Relaxed surfaces of GaSi3Ge4Ti8Pt8 (I-4m2)

Miller indices refer to the conventional cell with roughly a = 8.4 Å, c = 11.8 Å. A slab's termination, or an adsorbate's site, needn't be the most stable one. Unless it was free, the lattice is the bulk crystal's, which may come from another functional.

A (103) slab (3 Ga, 12 Ge, 24 Pt, 9 Si and 24 Ti atoms), relaxed in r2SCAN with the first 32 atoms held:
72
Lattice="8.3711 0 0 -4.1856 13.885 0 0 0 25.8347" pbc="T T F"
Si 0 6.317 10.931
Ga 4.186 6.315 10.925
Ge -2.088 13.261 10.923
Ge 2.088 13.261 10.923
Pt 0 8.821 11.335
Pt 4.186 8.871 11.339
Pt 2.094 1.915 11.409
Pt 6.277 1.915 11.409
Ti 2.092 4.422 11.818
Ti 6.279 4.422 11.818
Ti 0 11.365 11.819
Ti 4.186 11.365 11.818
Si 0 2.53 12.711
Si 4.186 2.527 12.706
Ge -2.088 9.468 12.713
Ge 2.088 9.468 12.713
Pt 0 5.038 13.12
Pt 4.186 5.009 13.161
Pt -2.135 12.004 13.173
Pt 2.135 12.004 13.173
Ti 2.092 0.637 13.605
Ti 6.279 0.637 13.605
Ti 0 7.579 13.605
Ti 4.186 7.579 13.604
Ge 2.088 5.691 14.496
Ge 6.283 5.691 14.496
Ga 0 12.629 14.498
Si 4.186 12.632 14.504
Pt 0 1.25 14.908
Pt 4.186 1.3 14.912
Pt -2.091 8.229 14.982
Pt 2.091 8.229 14.982
Ge 2.881 7.029 7.591
Ge 5.49 7.029 7.591
Pt -2.142 9.479 8.025
Pt 2.142 9.479 8.025
Ti 4.186 4.848 8.429
Ti -2.085 12.018 8.386
Ti 2.085 12.018 8.386
Ti 0 4.517 8.611
Ge 2.127 3.026 9.073
Ge 6.245 3.026 9.073
Si 0 10.12 9.067
Si 4.186 10.146 9.142
Pt 2.018 5.64 9.597
Pt 6.353 5.64 9.597
Pt 0 12.644 9.559
Pt 4.186 12.648 9.555
Ti 4.186 1.359 9.941
Ti 0 1.372 9.953
Ti -2.084 8.173 10.075
Ti 2.084 8.173 10.075
Ti 0 3.755 15.428
Ti 4.186 3.754 15.41
Ti -2.075 10.752 15.411
Ti 2.075 10.752 15.411
Si 0 8.974 16.208
Si 4.186 8.984 16.248
Ge 2.092 1.867 16.46
Ge 6.279 1.867 16.46
Pt 4.186 11.481 16.577
Pt 2.133 4.473 16.743
Pt 6.238 4.473 16.743
Pt 0 11.414 16.686
Ti 0 0.115 17.064
Ti 4.186 0.092 17.053
Ti -2.079 6.966 17.195
Ti 2.079 6.966 17.195
Si 4.186 5.227 17.834
Ga 0 5.222 17.883
Pt 4.186 7.649 18.24
Pt 0 7.812 18.259

A (111) slab (4 Ga, 16 Ge, 32 Pt, 12 Si and 32 Ti atoms), relaxed in r2SCAN with the first 36 atoms held:
96
Lattice="11.8386 0 0 -5.9193 13.2488 0 0 0 24.6514" pbc="T T F"
Pt -1.51 7.31 10.643
Pt 1.481 0.694 10.682
Pt 7.429 0.659 10.697
Pt 4.438 7.32 10.68
Ti 0 5.296 11.325
Ge 2.96 5.298 11.319
Ti 5.919 5.295 11.324
Ge 8.879 5.293 11.33
Ti -2.96 11.92 11.325
Ge -0.006 11.92 11.325
Ti 2.96 11.92 11.325
Ge 5.926 11.92 11.325
Pt 4.41 3.281 12.006
Pt 10.358 3.272 11.969
Pt 1.51 9.932 11.953
Pt 7.4 9.897 11.967
Ti 0 1.323 12.648
Si 2.96 1.317 12.646
Ti 5.919 1.322 12.649
Ti -2.96 7.947 12.648
Ga 0 7.947 12.648
Ti 2.96 7.947 12.648
Si 5.919 7.947 12.648
Si 8.879 1.328 12.651
Pt 1.51 5.961 13.344
Pt 7.4 5.996 13.33
Pt -1.481 12.622 13.328
Pt 4.41 12.612 13.291
Ge -0.006 3.973 13.972
Ti 2.96 3.973 13.972
Ge 5.926 3.973 13.972
Ti 8.879 3.973 13.972
Ge -2.96 10.601 13.967
Ti 0 10.597 13.972
Ge 2.96 10.595 13.978
Ti 5.919 10.598 13.973
Ti -2.878 10.753 7.445
Si 2.929 4.061 7.511
Ti -0.136 4.274 7.505
Si -0.038 10.662 7.5
Ga 6.262 10.774 7.562
Si 9.152 4.096 7.654
Ti 5.429 4.351 7.68
Ti 2.492 10.985 7.675
Pt 4.375 1.997 8.058
Pt 7.584 8.673 8.142
Pt 10.456 2.093 8.167
Pt 1.528 8.668 8.159
Ge 8.873 0.11 8.61
Ti -2.782 6.537 8.572
Ge 0.019 6.657 8.603
Ge 5.93 6.744 8.587
Ge -2.99 13.21 8.576
Ti 0.047 0.008 8.651
Ti 3.063 6.518 8.66
Ti 0.091 13.152 8.651
Pt 7.404 4.665 9.281
Pt 4.428 11.252 9.296
Pt 1.44 4.597 9.413
Pt -1.511 11.216 9.435
Si 0.034 2.647 10.028
Ti 2.979 2.621 9.999
Ga 5.933 2.633 9.964
Ti 8.848 2.642 10.017
Ti 0.009 9.243 10.026
Si -2.915 9.258 10.029
Si 3.006 9.274 9.978
Ti 5.926 9.254 9.978
Pt 1.489 1.979 14.584
Pt 7.392 1.955 14.59
Pt -1.528 8.591 14.643
Pt 4.439 8.574 14.59
Ti 2.924 0.022 15.269
Ti 8.892 0.036 15.269
Si -2.897 6.561 15.276
Si 3.032 6.558 15.268
Ti -0.008 6.666 15.256
Ti 5.912 6.653 15.269
Si 0.073 13.179 15.264
Ga 5.938 13.18 15.35
Pt -1.489 4.635 15.88
Pt 4.438 4.633 15.888
Pt -4.426 11.177 15.911
Pt 1.482 11.255 15.882
Ti 0.095 2.609 16.547
Ti 5.978 2.603 16.547
Ti -2.889 9.206 16.595
Ti 3.054 9.234 16.553
Ge 2.902 2.677 16.741
Ge 8.754 2.766 16.737
Ge -0.046 9.312 16.738
Ge 5.854 9.287 16.77
Pt 4.543 0.64 17.036
Pt 1.595 7.283 17.045
Pt 7.491 7.239 17.066
Pt 10.29 0.797 17.177
